Relaxed surfaces of CuNbO3 (C2/m)

Miller indices refer to the conventional cell with roughly a = 9.7 Å, b = 3.8 Å, c = 7.4 Å, beta = 98.3°. A slab's termination, or an adsorbate's site, needn't be the most stable one. Unless it was free, the lattice is the bulk crystal's, which may come from another functional.

A (20-1) slab (6 Cu, 6 Nb and 18 O atoms), relaxed in r2SCAN:
30
Lattice="3.8342 0 0 1.9171 8.4495 0 0 0 27.1428" pbc="T T F"
O 3.834 1.069 7.573
Cu 3.834 2.835 7.957
O 3.834 4.588 8.337
O 3.834 7.783 8.887
Nb 1.917 8.414 8.999
O 1.917 6.33 9.52
Nb 3.834 5.758 9.689
O 3.834 0.869 10.563
Cu 3.834 2.672 10.833
O 3.834 4.483 11.091
O 3.834 6.914 11.641
Cu 1.917 0.26 12.12
O 1.917 1.989 12.701
Nb 3.834 5.618 13.024
O 1.917 5.051 13.154
O 3.834 3.663 13.989
Nb 1.917 3.096 14.119
O 3.834 6.725 14.442
Cu 1.917 0.005 15.023
O 1.917 1.8 15.502
O 1.917 4.231 16.052
Cu 1.917 6.042 16.31
O 1.917 7.845 16.58
Nb 1.917 2.956 17.454
O 3.834 2.384 17.623
Nb 3.834 0.3 18.144
O 1.917 0.931 18.256
O 1.917 4.126 18.806
Cu 1.917 5.879 19.186
O 1.917 7.645 19.57

A (30-1) slab (14 Cu, 14 Nb and 42 O atoms), relaxed in r2SCAN:
70
Lattice="3.8342 0 0 0 23.0283 0 0 0 27.3428" pbc="T T F"
O 0 1.185 7.582
Cu 0 2.992 7.666
O 0 4.776 7.773
O 1.917 6.722 8.585
Nb 0 6.206 8.854
Nb 0 0.35 9.18
O 1.917 15.875 9.227
O 1.917 22.732 9.184
Cu 1.917 17.682 9.251
O 1.917 19.477 9.253
O 0 21.419 10.07
Nb 1.917 20.893 10.347
O 0 5.166 10.436
Cu 0 3.335 10.5
O 0 7.661 10.528
O 0 1.515 10.564
Cu 0 9.476 10.623
O 0 11.259 10.8
Nb 1.917 15.077 10.845
O 0 14.444 10.865
O 1.917 13.136 11.757
Nb 0 12.588 11.997
O 1.917 19.9 11.966
O 1.917 22.384 12.048
Nb 0 6.59 12.114
Cu 1.917 18.077 12.072
Cu 1.917 1.206 12.194
O 1.917 16.262 12.211
O 1.917 6.074 12.368
O 1.917 3 12.501
O 0 7.965 13.272
O 0 4.879 13.455
Cu 0 9.765 13.507
O 0 11.612 13.607
Nb 1.917 4.345 13.692
O 0 14.104 13.736
Nb 1.917 21.37 13.65
Cu 0 15.95 13.836
O 0 20.836 13.888
O 0 17.75 14.071
O 1.917 22.715 14.841
O 1.917 19.641 14.975
Cu 1.917 1.481 15.148
O 1.917 9.453 15.131
Nb 0 19.125 15.229
O 1.917 3.331 15.295
Cu 1.917 7.638 15.271
Nb 0 13.127 15.346
O 1.917 5.815 15.377
O 1.917 12.579 15.586
Nb 1.917 10.638 16.498
O 0 11.271 16.478
O 0 14.456 16.543
Cu 0 16.239 16.72
O 0 1.171 16.779
O 0 18.054 16.815
Cu 0 22.38 16.843
O 0 20.549 16.907
Nb 1.917 4.822 16.995
O 0 4.296 17.273
O 1.917 6.238 18.089
Cu 1.917 8.033 18.092
O 1.917 9.84 18.116
Nb 0 2.337 18.163
O 1.917 2.983 18.159
Nb 0 19.509 18.489
O 1.917 18.993 18.758
O 0 20.939 19.57
Cu 0 22.724 19.677
O 0 1.502 19.761
